Relaxed surfaces of WZn2BeN4 (I-4)

Miller indices refer to the conventional cell with roughly a = 4.5 Å, c = 8.7 Å. A slab's termination, or an adsorbate's site, needn't be the most stable one. Unless it was free, the lattice is the bulk crystal's, which may come from another functional.

A (112) slab (4 Be, 16 N, 4 W and 8 Zn atoms), relaxed in r2SCAN with the first 12 atoms held:
32
Lattice="5.3645 0 0 0 6.3669 0 0 0 25.079" pbc="T T F"
W 1.586 0 10.722
Be 4.268 1.592 10.722
Zn 1.586 3.183 10.722
Zn 4.268 4.775 10.722
N 4.261 1.69 12.495
N 1.596 6.206 12.584
N 1.479 3.344 12.743
N 4.07 4.677 12.754
Zn 5.061 0 13.285
Zn 2.379 1.592 13.285
W 5.061 3.183 13.285
Be 2.379 4.775 13.285
N 2.74 1.654 7.475
N 5.308 3.406 7.665
N 2.49 4.634 7.716
W 3.546 3.188 8.129
Zn 3.155 6.333 8.147
Zn 0.952 1.865 8.192
Be 0.993 4.44 8.315
N 0.778 4.879 9.927
N 3.504 3.026 10.042
N 3.361 0.151 10.194
N 0.585 1.482 10.154
N 2.371 4.806 15.004
N 5.073 3.044 15.178
N 5.044 0.178 15.346
N 2.137 1.545 15.347
Be 0.526 1.563 15.515
Zn 3.116 3.159 15.63
Zn 0.539 4.839 15.647
W 3.169 6.343 15.873
N 3.067 6.082 17.547

A (110) slab (8 Be, 32 N, 8 W and 16 Zn atoms), relaxed in r2SCAN:
64
Lattice="6.3669 0 0 0 8.6355 0 0 0 27.4738" pbc="T T F"
N 3.448 3.598 7.326
N 0.156 7.699 7.38
Be 0.825 6.404 7.76
Zn 3.028 1.882 7.865
N 1.539 5.468 8.749
W 6.326 0.065 8.837
N 4.686 0.999 8.771
W 3.197 4.464 8.852
N 1.557 1.125 9.018
Zn 6.267 4.453 9.19
N 4.678 5.517 9.164
Zn 3.13 8.53 9.282
N 3.008 3.222 10.325
N 6.199 7.566 10.375
Zn 4.72 2.145 10.505
Be 1.619 2.169 10.46
Be 4.804 6.479 10.549
N 0.139 3.145 10.64
Zn 1.5 6.469 10.593
N 3.31 7.396 10.786
N 1.708 1.09 11.957
Zn 3.197 4.279 12.033
N 4.911 5.394 12.011
Zn 6.365 8.628 12.08
W 0.008 4.262 12.17
W 3.178 8.608 12.218
N 4.672 1.086 12.298
N 1.494 5.381 12.316
Zn 1.595 2.132 13.723
Be 4.777 2.131 13.725
N 6.211 3.173 13.676
Be 1.59 6.449 13.749
N 3.017 7.505 13.714
N 3.35 3.187 13.759
Zn 4.772 6.449 13.751
N 0.156 7.491 13.797
N 4.873 1.063 15.158
N 1.695 5.404 15.176
W 3.189 4.291 15.255
W 6.359 8.58 15.304
Zn 0.002 4.31 15.393
Zn 3.17 8.597 15.441
N 1.456 1.076 15.463
N 4.659 5.408 15.516
N 3.057 3.078 16.688
N 6.228 7.463 16.834
Be 1.563 2.161 16.925
Zn 4.867 2.152 16.881
Zn 1.647 6.462 16.969
Be 4.748 6.487 17.014
N 0.168 3.248 17.099
N 3.359 7.54 17.149
Zn 3.237 4.213 18.192
Zn 0.1 0.135 18.284
N 1.689 1.199 18.31
N 4.81 5.442 18.456
W 3.17 0.147 18.622
W 0.041 4.383 18.637
N 4.828 1.15 18.725
N 1.681 5.317 18.703
Zn 3.338 6.199 19.608
Be 5.542 2.086 19.714
N 6.211 3.381 20.094
N 2.918 7.916 20.148

A (101) slab (6 Be, 24 N, 6 W and 12 Zn atoms), relaxed in r2SCAN with the first 18 atoms held:
48
Lattice="5.3645 0 0 -1.5861 8.1731 0 0 0 26.7164" pbc="T T F"
Zn 3.475 3.353 11.362
Zn 0 7.44 11.362
N 0.786 1.079 11.807
N 2.675 5.165 11.807
Zn 4.268 0.507 12.36
Zn 0.793 4.593 12.36
N 3.368 2.212 13.037
N -0.107 6.298 13.037
W 1.586 1.747 13.358
W 3.475 5.833 13.358
N 0.595 3.243 13.881
N 2.484 7.329 13.881
Be 4.268 2.987 14.356
Be 0.793 7.073 14.356
N 1.596 0.454 14.708
N 3.485 4.54 14.708
Zn 5.061 0.14 15.354
Zn 1.586 4.227 15.354
Zn 1.767 6.682 7.73
N 2.659 0.197 7.777
N -0.785 4.268 7.922
Zn 2.877 3.731 8.561
Zn -0.679 7.988 8.624
N 1.863 5.342 8.978
N -0.134 1.341 9.117
W 3.487 0.913 9.334
W 0.013 4.935 9.349
N 2.445 2.373 9.898
N -1.01 6.475 9.857
Be 0.754 2.144 10.376
Be 2.71 6.223 10.37
N -0.001 3.672 10.746
N 1.89 7.759 10.685
N 4.255 1.933 15.767
N 0.815 6.039 15.834
Zn 4.285 5.498 16.302
Zn 2.414 1.377 16.398
N 1.486 3.089 17.033
N 3.396 7.151 17.022
W -0.336 2.602 17.345
W 1.592 6.739 17.412
N 0.545 8.145 17.825
Be 0.502 0.024 17.961
N 3.955 4.106 17.966
Be 2.327 4.076 18.056
N 5.096 1.313 18.525
N 1.601 5.411 18.756
Zn -0.16 4.979 18.995

A (123) slab (7 Be, 28 N, 7 W and 14 Zn atoms), relaxed in r2SCAN with the first 22 atoms held:
56
Lattice="5.3645 0 0 -1.8892 9.8881 0 0 0 27.3791" pbc="T T F"
N 1.39 8.79 11.425
Zn 3.172 5.731 11.685
N -1.201 7.501 11.76
Zn 0.49 4.193 12.098
N 1.274 6.067 12.32
W 3.172 2.656 12.51
Be 0.49 1.119 12.922
N 3.972 4.303 12.886
N 1.39 2.641 13.075
Zn 1.283 9.469 13.335
N 4.163 1.351 13.41
Zn -1.399 7.932 13.747
N -0.616 9.806 13.969
W 1.283 6.395 14.16
N 2.083 8.041 14.536
Be 3.965 4.857 14.572
N -0.499 6.379 14.725
Zn 1.283 3.32 14.985
N 2.274 5.09 15.06
Zn 3.965 1.783 15.397
N -0.616 3.657 15.619
W 1.283 0.245 15.81
N -0.366 5.548 7.374
Zn -0.78 7.398 8.037
N 3.184 8.296 8.991
W -0.334 5.096 9.1
Zn 2.201 6.568 9.118
N 3.212 5.002 9.731
N 0.384 6.695 9.743
N 0.745 3.642 9.799
Be 2.364 3.6 9.894
Zn -0.269 2.098 10.238
N 3.161 2.29 10.607
Zn 2.389 0.474 10.744
W 3.177 8.759 10.8
N 0.49 0.555 11.135
Be 0.462 7.231 11.342
N 2.119 1.904 16.146
Be 2.047 8.602 16.317
N 4.864 0.231 16.385
N 0.353 8.831 16.604
Zn -0.698 7.122 16.734
Zn 2.094 5.564 17.209
N 2.772 7.432 17.303
W -0.646 3.977 17.499
Be 1.891 2.754 17.587
N 0.173 5.647 17.823
N 2.955 3.907 17.93
N 0.39 2.655 18.239
Zn 5.182 0.857 18.354
W 2.717 7.732 19.216
Be -0.019 6.348 19.327
N 3.451 9.43 19.665
N 3.837 6.54 19.863
N 1.027 7.432 19.951
Zn -0.26 8.725 20.111
